Relaxed point defects in Cd3ZnTe4 (I-42m)

Each is one defect in a periodic cell, named by the atoms that it adds and removes. Nearby atoms may have rearranged, and its site needn't be the most stable one. Unless it was free, the lattice is the bulk crystal's, which may come from another functional.

Tl in place of one Zn atom (Cd48Te64TlZn15, atomic moments summing to 0.7 μB), relaxed in r2SCAN+rVV10:
128
Lattice="0 -12.8172 -12.7899 -12.8172 0 -12.7899 12.8172 0 -12.7899" pbc="T T T"
Te 1.729 -11.086 -33.698
Tl 0.005 -12.814 -31.994
Te 4.899 -11.297 -30.435
Te 1.523 -7.923 -30.436
Te -1.701 -11.115 -30.24
Cd 3.28 -12.801 -28.7
Cd 0.025 -9.543 -28.697
Te -4.764 -11.118 -27.076
Te 1.689 -11.136 -27.097
Te 8.093 -11.131 -27.116
Te -1.697 -8.057 -27.074
Te 4.732 -8.085 -27.109
Te 1.684 -4.725 -27.117
Cd 0.004 -12.815 -25.561
Cd 6.41 -12.795 -25.571
Zn -3.21 -9.608 -25.568
Zn 3.211 -9.609 -25.576
Cd -6.409 -6.408 -25.573
Cd 0.021 -6.408 -25.571
Cd 6.41 -6.405 -25.568
Te -8.064 -11.112 -24.092
Te 11.131 -11.127 -24.059
Te 8.094 -8.092 -24.051
Te -1.704 -4.756 -24.094
Te 4.724 -4.721 -24.05
Te 1.686 -1.684 -24.063
Te -1.684 -11.131 -24.047
Te 4.726 -11.127 -24.042
Te -4.731 -8.089 -24.043
Te 1.69 -8.094 -24.044
Cd 9.54 -12.798 -22.454
Cd 0.012 -3.27 -22.456
Cd -3.204 -12.816 -22.381
Cd 3.205 -12.815 -22.379
Cd -6.411 -9.614 -22.378
Cd -0.001 -9.609 -22.377
Cd 6.411 -9.607 -22.376
Cd -9.615 -6.411 -22.378
Cd -3.204 -6.409 -22.383
Cd 3.207 -6.406 -22.381
Cd 9.608 -6.405 -22.381
Cd 6.408 -3.205 -22.378
Te -1.723 -1.718 -20.915
Te -4.884 -11.291 -20.718
Te 1.526 -11.289 -20.717
Te 7.94 -11.284 -20.718
Te -7.909 -7.909 -20.725
Te -1.527 -7.929 -20.716
Te 4.883 -7.931 -20.72
Te 11.296 -7.926 -20.722
Te -4.917 -4.911 -20.737
Te 1.521 -4.883 -20.725
Te 7.934 -4.882 -20.72
Te 4.883 -1.522 -20.722
Zn 0 -12.815 -19.19
Zn 6.412 -12.808 -19.191
Cd -3.207 -9.61 -19.175
Cd 3.201 -9.604 -19.175
Cd 9.575 -9.556 -19.19
Zn -6.41 -6.408 -19.186
Zn -0.008 -6.399 -19.187
Zn 6.41 -6.407 -19.198
Cd -3.279 -3.259 -19.17
Cd 3.253 -3.255 -19.202
Cd -9.607 -3.201 -19.173
Cd 9.615 -3.205 -19.176
Cd -9.545 -9.551 -19.141
Te -1.521 -11.296 -17.658
Te 4.888 -11.294 -17.66
Te -4.889 -7.923 -17.655
Te 1.514 -7.919 -17.658
Te 7.907 -7.902 -17.65
Te -7.926 -4.889 -17.654
Te -1.53 -4.88 -17.658
Te 4.911 -4.912 -17.653
Te 11.301 -4.891 -17.657
Te -4.895 -1.517 -17.653
Te 7.929 -1.519 -17.659
Te 1.706 -1.704 -17.456
Cd -3.205 -12.816 -15.988
Cd 3.206 -12.814 -15.988
Cd -6.4 -9.602 -15.982
Cd -0.001 -9.608 -15.991
Cd 6.41 -9.61 -15.995
Cd -9.606 -6.403 -15.981
Cd -3.206 -6.402 -15.988
Cd 3.202 -6.404 -15.992
Cd 9.617 -6.409 -15.99
Cd -6.411 -3.206 -15.987
Cd 6.409 -3.205 -15.997
Cd -0.027 -3.271 -15.918
Cd -3.277 -0.022 -15.908
Te 1.678 -11.135 -14.329
Te -1.683 -8.085 -14.331
Te 4.736 -8.078 -14.339
Te 1.693 -4.757 -14.29
Te -4.73 -4.727 -14.321
Te 8.081 -4.736 -14.337
Te -8.089 -1.681 -14.328
Te -1.682 -1.68 -14.306
Te 4.767 -1.702 -14.283
Te 11.138 -1.678 -14.328
Cd -0.002 -12.813 -12.788
Zn -3.203 -9.606 -12.8
Zn 3.212 -9.603 -12.82
Cd -0.019 -6.405 -12.783
Zn -9.61 -3.204 -12.799
Zn -3.207 -3.206 -12.786
Zn 3.208 -3.211 -12.78
Zn 9.605 -3.211 -12.819
Cd -6.411 -0.017 -12.779
Te 1.703 -8.059 -11.304
Te -1.688 -4.721 -11.253
Te 4.726 -4.731 -11.254
Te -4.724 -1.688 -11.254
Te 1.687 -1.686 -11.256
Te 8.061 -1.703 -11.302
Cd -0.014 -9.542 -9.662
Cd -9.55 -0.013 -9.662
Cd 0.001 -3.204 -9.587
Cd 6.4 -3.199 -9.594
Te 1.53 -4.881 -7.925
Te -1.525 -1.524 -7.928
Te 4.888 -1.519 -7.925
Zn 0.007 -6.406 -6.398
Zn -6.408 0.001 -6.401
Te 1.521 -1.518 -4.867
Cd 0.001 -3.203 -3.199

Sn in place of one Te atom (Cd18SnTe23Zn6, charge +2), relaxed in r2SCAN+rVV10:
48
Lattice="3.2043 -9.6129 -6.395 3.2043 9.6129 -6.395 9.6129 -3.2043 6.395" pbc="T T T"
Cd 9.532 -0.4 -9.95
Cd 6.088 2.988 -9.939
Cd 6.396 -3.306 -9.548
Te 4.977 4.741 -8.063
Te 11.147 -1.528 -8.011
Te 7.956 -4.941 -7.919
Te 4.829 -1.631 -7.896
Zn 12.639 0.021 -6.466
Zn 6.46 6.253 -6.483
Cd 9.595 -3.258 -6.397
Cd 3.238 3.282 -6.402
Zn 6.438 -6.365 -6.327
Zn 6.004 -0.369 -6.001
Te 14.072 -1.72 -5.078
Te 4.709 7.686 -5.089
Te 7.973 4.773 -4.956
Te 11.3 -4.9 -4.871
Te 8.005 -1.479 -4.864
Te 11.186 1.548 -4.93
Te 4.852 1.571 -4.809
Te 7.87 -7.813 -4.592
Te 5.023 -4.887 -4.612
Cd 12.809 3.117 -3.245
Cd 6.493 3.186 -3.182
Cd 9.541 6.339 -3.223
Cd 12.723 -3.247 -3.109
Cd 3.208 0.072 -3.058
Cd 9.586 0.095 -3.12
Cd 9.75 -6.291 -3.033
Cd 6.57 -3.046 -3.023
Sn 5.492 -7.307 -2.614
Te 11.08 4.624 -1.612
Te 11.185 -1.571 -1.508
Te 11.14 -8.117 -1.422
Te 8.352 -4.481 -1.441
Te 4.732 -1.641 -1.43
Te 1.677 1.719 -1.391
Te 8.021 1.668 -1.403
Cd 6.573 -6.279 -0.228
Cd 12.734 6.342 -0.132
Zn 9.632 3.183 0.035
Cd 12.732 -6.431 0.146
Cd 6.425 -0.055 0.139
Zn 9.773 -3.017 0.159
Te 11.12 1.647 1.559
Te 11.172 -4.674 1.671
Te 8.103 -1.664 1.69
Cd 9.646 0.026 3.296

Sn in place of one Te atom (Cd18SnTe23Zn6, charge +4), relaxed in r2SCAN+rVV10:
48
Lattice="3.2043 -9.6129 -6.395 3.2043 9.6129 -6.395 9.6129 -3.2043 6.395" pbc="T T T"
Cd 6.407 -3.328 -9.583
Te 4.891 -1.589 -7.964
Te 7.935 -4.941 -7.935
Te 11.18 -1.51 -7.802
Te 4.901 4.784 -7.823
Zn 6.359 -6.447 -6.551
Cd 9.533 -3.307 -6.363
Zn 12.791 -0.021 -6.379
Zn 6.392 6.385 -6.383
Zn 5.997 -0.403 -5.992
Te 7.934 -7.863 -4.862
Te 4.972 -4.855 -4.862
Te 14.243 -1.64 -4.884
Te 4.766 7.849 -4.912
Te 11.302 -4.857 -4.846
Te 7.977 -1.524 -4.834
Te 11.317 1.432 -4.759
Te 4.825 1.535 -4.844
Te 7.835 4.892 -4.77
Cd 6.765 -10.091 -3.608
Cd 2.735 -6.029 -3.634
Cd 9.814 -6.442 -3.164
Cd 3.143 0.022 -3.197
Cd 12.749 -3.217 -3.099
Cd 6.395 -3.016 -3.106
Cd 9.532 0.041 -3.095
Cd 6.396 3.097 -3.144
Cd 12.796 3.122 -3.031
Cd 9.495 6.372 -3.024
Sn 6.109 -6.714 -2.782
Te 8.085 -4.758 -1.57
Te 11.147 -8.197 -1.494
Te 11.036 -1.724 -1.507
Te 4.631 -1.646 -1.475
Te 1.607 1.639 -1.527
Te 11.085 4.681 -1.487
Te 8.073 1.709 -1.426
Cd 12.628 -6.277 -0.144
Cd 6.563 -0.182 -0.101
Cd 12.706 -0.069 -0.001
Cd 12.766 6.382 -0.036
Zn 9.624 3.202 0.096
Zn 9.699 -3.117 0.216
Cd 6.807 -6.011 0.618
Te 11.118 1.638 1.547
Te 11.075 -4.812 1.632
Te 7.998 -1.778 1.654
Cd 9.619 -0.039 3.161

Sn in place of one Te atom (Cd18SnTe23Zn6, charge +3, atomic moments summing to 0.5 μB), relaxed in r2SCAN+rVV10:
48
Lattice="3.2043 -9.6129 -6.395 3.2043 9.6129 -6.395 9.6129 -3.2043 6.395" pbc="T T T"
Cd 6.392 -3.318 -9.541
Te 4.917 4.81 -7.96
Te 7.959 -4.936 -7.917
Te 4.85 -1.616 -7.906
Te 11.193 -1.561 -7.914
Zn 6.42 -6.407 -6.422
Cd 9.574 -3.283 -6.358
Zn 12.703 -0.019 -6.406
Zn 6.42 6.335 -6.426
Zn 6.004 -0.376 -5.99
Te 14.169 -1.691 -4.966
Te 4.724 7.771 -4.988
Te 11.209 1.491 -4.879
Te 7.906 4.805 -4.908
Te 11.312 -4.885 -4.844
Te 7.995 -1.489 -4.847
Te 4.847 1.564 -4.82
Te 7.887 -7.824 -4.671
Te 5.017 -4.874 -4.715
Cd 6.539 -10.062 -3.551
Cd 2.816 -6.309 -3.573
Cd 12.776 3.137 -3.198
Cd 6.457 3.151 -3.157
Cd 9.53 6.33 -3.175
Cd 9.774 -6.337 -3.055
Cd 12.73 -3.232 -3.084
Cd 3.186 0.068 -3.112
Cd 9.556 0.074 -3.09
Cd 6.509 -3.032 -3.04
Sn 5.679 -7.105 -2.736
Te 11.081 4.647 -1.564
Te 8.294 -4.536 -1.484
Te 11.13 -1.618 -1.495
Te 11.133 -8.158 -1.436
Te 4.687 -1.635 -1.448
Te 1.651 1.691 -1.437
Te 8.042 1.694 -1.393
Cd 12.747 6.354 -0.1
Cd 12.659 -6.351 0.03
Cd 6.652 -6.181 0.047
Cd 6.499 -0.126 0.036
Cd 12.8 0.023 0.002
Zn 9.642 3.199 0.072
Zn 9.717 -3.062 0.165
Te 11.127 1.647 1.562
Te 11.129 -4.703 1.664
Te 8.072 -1.7 1.691
Cd 9.641 0.014 3.254

Sn in place of one Te atom (Cd48SnTe63Zn16, charge -2), relaxed in r2SCAN+rVV10:
128
Lattice="0 -12.8172 -12.7899 -12.8172 0 -12.7899 12.8172 0 -12.7899" pbc="T T T"
Cd -0.004 -12.813 -38.303
Cd -3.152 -12.806 -35.18
Cd 3.085 -12.713 -35.083
Cd 0.102 -9.72 -35.081
Sn 1.486 -11.325 -33.474
Cd 3.107 -9.717 -32.096
Zn 0.063 -12.764 -32.017
Cd -3.143 -9.606 -31.966
Zn -0.002 -6.44 -31.972
Te -1.541 -11.323 -30.412
Te 4.91 -11.28 -30.442
Te 1.548 -7.911 -30.441
Cd -9.617 -12.81 -28.76
Cd -3.214 -12.8 -28.76
Cd 0.007 -9.603 -28.825
Cd 6.407 -9.632 -28.782
Cd -3.202 -6.411 -28.779
Cd 3.19 -6.409 -28.778
Te -4.734 -11.128 -27.101
Te 1.683 -11.139 -27.13
Te 8.082 -11.144 -27.118
Te -1.673 -8.092 -27.116
Te 4.737 -8.084 -27.115
Te 1.673 -4.734 -27.12
Cd -6.413 -12.805 -25.569
Cd 0.009 -12.814 -25.591
Zn -9.608 -9.607 -25.556
Zn -3.201 -9.604 -25.585
Zn 3.201 -9.616 -25.601
Zn 9.603 -9.629 -25.592
Cd -6.409 -6.411 -25.566
Cd -0.007 -6.404 -25.576
Cd 6.406 -6.411 -25.565
Zn 3.183 -3.212 -25.592
Te -8.09 -11.157 -24.07
Te -1.681 -11.14 -24.051
Te 4.727 -11.128 -24.052
Te 11.119 -11.093 -24.068
Te 1.688 -8.092 -24.052
Te 8.095 -8.087 -24.054
Te 4.728 -4.722 -24.055
Te 1.717 -1.696 -24.072
Te -4.725 -8.1 -24.044
Te -1.677 -4.718 -24.049
Cd -3.22 -12.816 -22.379
Cd -6.46 -9.617 -22.387
Cd -0.002 -9.609 -22.385
Cd 6.426 -9.615 -22.378
Cd -9.602 -6.47 -22.377
Cd -3.204 -6.403 -22.394
Cd 3.2 -6.39 -22.38
Cd 9.615 -6.409 -22.359
Cd 6.405 -3.203 -22.359
Cd 0.005 -3.147 -22.388
Te -4.898 -11.296 -20.721
Te 1.528 -11.291 -20.72
Te 7.955 -11.286 -20.719
Te -7.908 -7.925 -20.685
Te -1.526 -7.935 -20.717
Te 4.883 -7.933 -20.725
Te 11.295 -7.917 -20.743
Te -4.88 -4.883 -20.728
Te 1.525 -4.866 -20.722
Te 7.931 -4.885 -20.714
Te -1.551 -1.546 -20.697
Te 4.889 -1.526 -20.747
Zn 6.427 -12.807 -19.196
Cd -3.222 -9.621 -19.184
Cd 3.209 -9.608 -19.171
Zn -6.398 -6.404 -19.204
Zn 0.006 -6.394 -19.197
Zn 6.412 -6.408 -19.184
Cd -9.611 -3.22 -19.18
Cd -3.209 -3.207 -19.193
Cd 3.208 -3.155 -19.177
Cd 9.608 -3.21 -19.171
Zn 6.372 -0.015 -19.188
Te -1.521 -11.296 -17.657
Te 4.891 -11.299 -17.654
Te -4.886 -7.925 -17.652
Te 1.517 -7.926 -17.654
Te 7.936 -7.934 -17.664
Te -7.918 -4.89 -17.651
Te -1.523 -4.892 -17.652
Te 4.884 -4.886 -17.664
Te 11.298 -4.886 -17.658
Te 7.931 -1.523 -17.659
Te 1.497 -1.551 -17.619
Te -4.89 -1.521 -17.65
Cd 0.002 -9.615 -15.975
Cd 6.418 -9.603 -15.985
Cd -3.201 -6.41 -15.987
Cd 3.213 -6.4 -15.983
Cd -6.411 -3.2 -15.99
Cd 0.013 -3.22 -15.968
Cd 6.406 -3.203 -15.99
Cd 12.807 -3.205 -15.982
Cd 3.216 -0.001 -16.034
Cd 9.606 -0.009 -15.983
Te 1.675 -11.137 -14.312
Te -1.683 -8.085 -14.322
Te 4.732 -8.087 -14.328
Te -4.73 -4.73 -14.324
Te 1.691 -4.734 -14.308
Te 8.086 -4.732 -14.324
Te -8.088 -1.686 -14.324
Te -1.685 -1.686 -14.319
Te 4.727 -1.678 -14.323
Te 11.142 -1.672 -14.317
Cd 0.012 -6.412 -12.774
Zn -3.203 -3.203 -12.79
Zn 3.22 -3.208 -12.788
Zn 9.613 -3.203 -12.796
Cd 6.412 -0.007 -12.786
Te 1.667 -8.086 -11.278
Te -1.688 -4.724 -11.261
Te -4.727 -1.69 -11.263
Te 1.682 -1.685 -11.26
Te 8.1 -1.677 -11.259
Te 4.724 -4.73 -11.248
Cd 0.01 -3.224 -9.584
Cd 6.416 -3.203 -9.599
Cd 3.21 -0.002 -9.597
Te 1.535 -4.9 -7.929
Te -1.524 -1.527 -7.935
Te 4.887 -1.522 -7.925
Zn -0.002 -0.004 -6.399
Te 1.526 -1.521 -4.865

Sn in place of one Te atom (Cd48SnTe63Zn16), relaxed in r2SCAN+rVV10:
128
Lattice="0 -12.8172 -12.7899 -12.8172 0 -12.7899 12.8172 0 -12.7899" pbc="T T T"
Sn 1.48 -11.251 -33.149
Zn 6.329 -12.797 -32.007
Cd -3.137 -9.629 -31.99
Zn 0.057 -6.532 -32.012
Zn -0.19 -12.758 -31.926
Te 1.6 -7.931 -30.397
Te -1.635 -11.306 -30.296
Te 4.986 -11.284 -30.318
Cd 3.181 -12.806 -28.789
Cd 0.02 -9.598 -28.779
Cd 3.218 -6.376 -28.704
Te 8.101 -11.162 -27.1
Te -4.775 -11.108 -27.075
Te 1.676 -11.133 -27.096
Te -1.672 -8.076 -27.113
Te 1.658 -4.693 -27.087
Te 4.752 -8.042 -27.037
Zn -3.2 -9.593 -25.586
Zn 3.203 -9.608 -25.579
Zn 9.611 -9.625 -25.586
Cd -0.005 -6.4 -25.554
Cd -0.004 -12.81 -25.549
Cd 6.428 -6.368 -25.466
Zn 3.18 -3.161 -25.547
Te -8.037 -11.008 -24.157
Te 11.093 -11.26 -24.141
Te -4.716 -8.064 -24.06
Te -1.682 -4.691 -24.059
Te 1.631 -1.625 -24.054
Te -1.695 -11.121 -24.044
Te 4.72 -11.133 -24.044
Te 1.678 -8.09 -24.042
Te 8.125 -8.115 -24.012
Te 4.697 -4.674 -23.999
Cd -12.533 -10.019 -22.672
Cd -9.923 -12.336 -22.61
Cd -3.211 -12.796 -22.366
Cd -6.392 -9.566 -22.363
Cd -0.009 -9.605 -22.37
Cd 6.399 -9.622 -22.366
Cd -9.6 -6.415 -22.357
Cd -3.192 -6.388 -22.393
Cd 3.185 -6.402 -22.367
Cd -0.017 -3.176 -22.356
Cd -3.242 -0.044 -22.37
Cd 9.743 -6.558 -22.297
Cd 6.266 -3.074 -22.28
Te 11.575 -8.237 -20.811
Te 7.936 -4.891 -20.814
Te 4.613 -1.235 -20.817
Te -4.9 -11.28 -20.708
Te 1.523 -11.291 -20.718
Te 7.941 -11.295 -20.71
Te -7.904 -7.906 -20.691
Te -1.535 -7.919 -20.716
Te 4.883 -7.923 -20.717
Te -4.882 -4.872 -20.726
Te 1.517 -4.856 -20.709
Te -1.593 -1.555 -20.679
Cd -3.22 -9.598 -19.17
Cd 3.202 -9.604 -19.176
Zn -6.387 -6.38 -19.187
Zn -0.007 -6.391 -19.191
Zn 6.433 -6.368 -19.231
Cd -9.606 -3.214 -19.166
Cd 9.6 -3.249 -19.214
Cd 3.165 -3.083 -19.21
Zn -6.405 -0.007 -19.189
Cd -9.49 -9.665 -19.131
Cd -3.241 -3.229 -19.125
Te 11.307 -4.979 -17.752
Te -1.527 -11.292 -17.67
Te 4.886 -11.302 -17.67
Te 1.51 -7.919 -17.666
Te 7.967 -7.913 -17.732
Te 4.876 -4.811 -17.749
Te 7.882 -1.54 -17.743
Te -4.874 -7.899 -17.635
Te -7.929 -4.89 -17.636
Te -1.516 -4.886 -17.627
Te -4.911 -1.524 -17.621
Te 1.444 -1.478 -17.643
Cd -3.27 -12.816 -16.066
Cd 6.456 -9.609 -16.065
Cd 3.198 -6.328 -16.07
Cd 3.197 -12.809 -15.99
Cd -0.002 -9.613 -15.996
Cd -3.196 -6.397 -15.951
Cd 9.619 -6.414 -16
Cd -6.427 -3.213 -15.959
Cd 6.393 -3.192 -16.004
Cd -6.361 -9.541 -15.899
Cd -0.015 -3.192 -15.946
Cd -3.281 -0.052 -15.858
Te 4.772 -8.017 -14.458
Te 11.084 -1.745 -14.461
Te 8.073 -4.737 -14.357
Te 1.678 -11.13 -14.334
Te -1.676 -8.1 -14.31
Te -4.738 -4.729 -14.284
Te 1.673 -4.738 -14.32
Te -8.108 -1.672 -14.31
Te 4.707 -1.683 -14.338
Te -1.702 -1.715 -14.24
Zn 3.264 -9.518 -12.93
Cd -0.01 -6.418 -12.762
Cd 6.401 -6.405 -12.792
Zn 3.2 -3.209 -12.8
Zn 9.603 -3.213 -12.833
Cd -6.41 -0.034 -12.762
Cd 6.382 -0.006 -12.785
Zn -3.235 -3.242 -12.707
Te 1.752 -8.089 -11.31
Te 4.715 -4.735 -11.268
Te 1.687 -1.689 -11.257
Te 8.075 -1.702 -11.294
Te -1.679 -4.768 -11.199
Te -4.757 -1.692 -11.195
Cd 0.012 -3.202 -9.574
Cd 6.398 -3.207 -9.606
Cd 3.204 -0.004 -9.585
Te 1.528 -4.9 -7.917
Te -1.533 -1.528 -7.928
Te 4.887 -1.533 -7.928
Zn -0.004 -0.003 -6.407
Te 1.519 -1.523 -4.875
Cd -0.004 -3.283 -3.288
Cd -0.053 -0.094 -0.145

Sn in place of one Te atom (Cd48SnTe63Zn16, charge -1, atomic moments summing to 0.5 μB), relaxed in r2SCAN+rVV10:
128
Lattice="0 -12.8172 -12.7899 -12.8172 0 -12.7899 12.8172 0 -12.7899" pbc="T T T"
Sn 1.498 -11.304 -33.335
Zn -6.399 -12.815 -31.977
Zn -0.035 -12.771 -31.967
Cd 3.211 -9.699 -32.017
Cd -3.148 -9.618 -31.962
Zn 0.019 -6.475 -31.978
Te -1.575 -11.321 -30.363
Te 4.934 -11.292 -30.386
Te 1.569 -7.929 -30.425
Cd -9.616 -12.813 -28.767
Cd 0.013 -9.607 -28.801
Cd -3.198 -6.413 -28.781
Cd 3.203 -6.404 -28.753
Cd 6.421 -9.607 -28.748
Te -4.747 -11.124 -27.088
Te 1.68 -11.14 -27.109
Te 8.091 -11.148 -27.104
Te -1.672 -8.089 -27.113
Te 4.741 -8.075 -27.085
Te 1.674 -4.721 -27.102
Cd 0.006 -12.816 -25.566
Zn -3.2 -9.603 -25.581
Zn 3.203 -9.616 -25.583
Zn 9.596 -9.611 -25.587
Cd -6.403 -6.405 -25.571
Cd -0.005 -6.406 -25.568
Zn 3.19 -3.197 -25.572
Cd 6.411 -6.399 -25.531
Te 11.094 -11.162 -24.095
Te -8.056 -11.089 -24.1
Te -1.682 -4.715 -24.051
Te 1.669 -1.676 -24.062
Te -1.686 -11.134 -24.044
Te 4.726 -11.133 -24.043
Te -4.721 -8.089 -24.047
Te 1.686 -8.092 -24.045
Te 8.106 -8.088 -24.027
Te 4.721 -4.704 -24.03
Cd -9.787 -12.578 -22.462
Cd -12.653 -9.844 -22.474
Cd -3.212 -12.812 -22.369
Cd -6.422 -9.593 -22.364
Cd -0.002 -9.609 -22.378
Cd 6.417 -9.617 -22.37
Cd -9.588 -6.446 -22.355
Cd -3.201 -6.4 -22.386
Cd 3.194 -6.394 -22.373
Cd -6.406 -3.206 -22.381
Cd -0.016 -3.167 -22.367
Cd -3.192 -0.015 -22.369
Cd 9.673 -6.472 -22.307
Cd 6.351 -3.151 -22.313
Te 11.41 -8.055 -20.765
Te 4.772 -1.409 -20.773
Te -4.897 -11.295 -20.711
Te 1.526 -11.291 -20.715
Te 7.946 -11.289 -20.709
Te -7.901 -7.92 -20.677
Te -1.529 -7.931 -20.713
Te 4.881 -7.93 -20.719
Te -4.881 -4.883 -20.72
Te 1.52 -4.865 -20.714
Te 7.933 -4.887 -20.737
Te -1.564 -1.55 -20.684
Cd -3.218 -9.615 -19.177
Cd 3.206 -9.608 -19.171
Zn -6.387 -6.4 -19.179
Zn -0.001 -6.395 -19.19
Zn 6.414 -6.397 -19.193
Cd -9.608 -3.22 -19.17
Cd -3.22 -3.217 -19.164
Cd 9.609 -3.221 -19.176
Cd 3.19 -3.135 -19.183
Zn 6.356 -0.003 -19.193
Te -1.523 -11.297 -17.657
Te 4.889 -11.299 -17.654
Te 1.516 -7.923 -17.656
Te 7.945 -7.927 -17.679
Te 4.881 -4.86 -17.688
Te 11.304 -4.918 -17.682
Te 7.913 -1.529 -17.683
Te -4.879 -7.924 -17.637
Te -7.918 -4.892 -17.639
Te -1.523 -4.892 -17.638
Te -4.897 -1.523 -17.637
Te 1.474 -1.531 -17.62
Cd -0.002 -9.612 -15.985
Cd 6.426 -9.605 -16.003
Cd -3.201 -6.404 -15.967
Cd 3.207 -6.38 -16.008
Cd -6.41 -3.205 -15.97
Cd 0.001 -3.218 -15.953
Cd 6.402 -3.2 -15.992
Cd 12.812 -3.226 -16.004
Cd 3.197 -0.005 -16.008
Cd 9.587 -0.006 -16.005
Cd -3.237 -0.014 -15.926
Te 4.748 -8.06 -14.365
Te 11.12 -1.697 -14.361
Te 1.678 -11.132 -14.32
Te -1.677 -8.09 -14.313
Te -4.729 -4.728 -14.301
Te 1.685 -4.744 -14.302
Te 8.086 -4.731 -14.335
Te -8.094 -1.679 -14.314
Te -1.688 -1.698 -14.284
Te 4.721 -1.684 -14.32
Zn 3.23 -9.58 -12.826
Cd -0.001 -6.414 -12.759
Zn 3.215 -3.214 -12.784
Zn 9.609 -3.207 -12.801
Cd -6.404 -0.01 -12.772
Cd 6.403 -0.007 -12.781
Cd 12.793 -0.019 -12.804
Zn -3.207 -3.216 -12.747
Te 1.712 -8.088 -11.28
Te 1.687 -1.692 -11.252
Te 8.09 -1.688 -11.263
Te -1.686 -4.745 -11.223
Te 4.727 -4.735 -11.249
Te -4.738 -1.692 -11.23
Cd 0.015 -3.222 -9.573
Cd 3.207 -0.004 -9.588
Te 1.535 -4.904 -7.917
Te -1.523 -1.53 -7.927
Te 4.886 -1.527 -7.92
Zn -0.001 -0.003 -6.397
Te 1.525 -1.523 -4.864

Sn in place of one Te atom (Cd48SnTe63Zn16, charge +1, atomic moments summing to 1.6 μB), relaxed in r2SCAN+rVV10:
128
Lattice="0 -12.8172 -12.7899 -12.8172 0 -12.7899 12.8172 0 -12.7899" pbc="T T T"
Sn 1.495 -11.326 -33.456
Te 1.504 -7.937 -30.455
Te -1.534 -11.278 -30.433
Te 4.884 -11.32 -30.45
Cd 0.005 -9.607 -28.742
Te -4.736 -11.128 -27.107
Te 1.678 -11.139 -27.097
Te 8.088 -11.149 -27.116
Te -1.684 -8.082 -27.107
Te 4.722 -8.096 -27.119
Te 1.67 -4.73 -27.117
Cd 6.406 -12.816 -25.565
Zn -3.199 -9.616 -25.579
Zn 3.206 -9.611 -25.575
Cd -6.405 -6.407 -25.573
Cd 0.004 -6.412 -25.566
Cd 6.406 -6.413 -25.583
Te -8.084 -11.106 -24.056
Te 11.128 -11.148 -24.064
Te -4.718 -8.09 -24.055
Te 8.086 -8.099 -24.054
Te -1.686 -4.725 -24.055
Te 4.721 -4.733 -24.053
Te 1.672 -1.691 -24.064
Te -1.683 -11.131 -24.045
Te 4.722 -11.136 -24.049
Te 1.683 -8.096 -24.048
Cd 3.202 -12.815 -22.379
Cd 9.582 -12.81 -22.392
Cd -6.374 -9.611 -22.378
Cd 0.003 -9.615 -22.377
Cd 6.398 -9.612 -22.383
Cd -3.195 -6.414 -22.382
Cd 3.205 -6.418 -22.384
Cd 0.011 -3.234 -22.392
Te -4.877 -11.296 -20.715
Te 1.526 -11.293 -20.72
Te 7.922 -11.296 -20.721
Te -7.914 -7.917 -20.734
Te -1.526 -7.938 -20.72
Te 4.879 -7.938 -20.72
Te 11.294 -7.943 -20.708
Te -4.884 -4.887 -20.73
Te 1.522 -4.897 -20.721
Te 7.932 -4.887 -20.715
Te -1.53 -1.533 -20.745
Te 4.876 -1.526 -20.705
Cd -3.195 -9.616 -19.177
Cd 3.202 -9.617 -19.182
Cd 9.577 -9.611 -19.185
Zn -6.396 -6.399 -19.174
Zn -0.002 -6.419 -19.191
Zn 6.403 -6.415 -19.195
Cd -3.216 -3.217 -19.167
Cd 3.206 -3.243 -19.183
Cd -9.549 -9.556 -19.139
Zn -0.098 -0.1 -19.086
Te -1.516 -11.302 -17.66
Te 4.887 -11.298 -17.66
Te -4.885 -7.936 -17.657
Te 1.522 -7.931 -17.66
Te -7.933 -4.887 -17.659
Te -1.518 -4.892 -17.662
Te 11.295 -4.893 -17.657
Te -4.889 -1.518 -17.663
Te 7.93 -1.527 -17.653
Te 7.924 -7.922 -17.65
Te 4.896 -4.896 -17.649
Te 1.539 -1.538 -17.642
Cd -6.407 -9.61 -15.985
Cd -0.001 -9.613 -16
Cd 6.402 -9.617 -15.994
Cd -9.608 -6.408 -15.986
Cd -3.207 -6.409 -15.984
Cd 3.201 -6.417 -15.992
Cd 9.611 -6.406 -15.983
Cd -6.407 -3.207 -15.987
Cd -0.017 -3.23 -15.965
Cd 6.412 -3.208 -15.983
Cd -3.227 -0.015 -15.965
Cd 3.206 0 -15.944
Te 1.68 -11.138 -14.339
Te -1.674 -8.092 -14.33
Te 4.735 -8.084 -14.325
Te -4.732 -4.733 -14.327
Te 1.689 -4.739 -14.315
Te 8.089 -4.731 -14.321
Te -8.089 -1.675 -14.33
Te -1.678 -1.679 -14.317
Te 4.735 -1.689 -14.315
Te 11.135 -1.685 -14.331
Zn -3.213 -9.603 -12.807
Zn 3.204 -9.614 -12.823
Cd -0.012 -6.408 -12.787
Zn -9.6 -3.214 -12.807
Zn -3.21 -3.211 -12.796
Zn 3.203 -3.204 -12.785
Zn 9.614 -3.206 -12.798
Cd -6.403 -0.013 -12.789
Cd -0.002 -0.002 -12.767
Te 1.711 -8.091 -11.264
Te -1.682 -4.722 -11.259
Te 4.729 -4.725 -11.262
Te -4.721 -1.684 -11.258
Te 1.687 -1.685 -11.256
Te 8.092 -1.692 -11.264
Cd -0.032 -9.569 -9.646
Cd -3.216 -6.406 -9.606
Cd 3.207 -6.385 -9.589
Cd -6.405 -3.216 -9.604
Cd -0.001 -3.198 -9.591
Cd 6.402 -3.199 -9.59
Cd -9.562 -0.035 -9.649
Cd -3.197 -0.002 -9.592
Te 1.525 -4.88 -7.931
Te -1.523 -1.526 -7.929
Te 4.88 -1.526 -7.93
Zn -0.002 -6.394 -6.406
Cd -3.201 -3.203 -6.396
Cd 3.203 -3.198 -6.39
Zn -6.391 -0.008 -6.402
Zn 0.003 0 -6.404
Zn 6.399 -0.003 -6.401
Te 1.518 -1.52 -4.871
Cd 0.002 -3.2 -3.207
Cd -3.198 0.001 -3.204
Cd 3.204 -0.003 -3.209
Cd 0.001 -0.001 -0.028
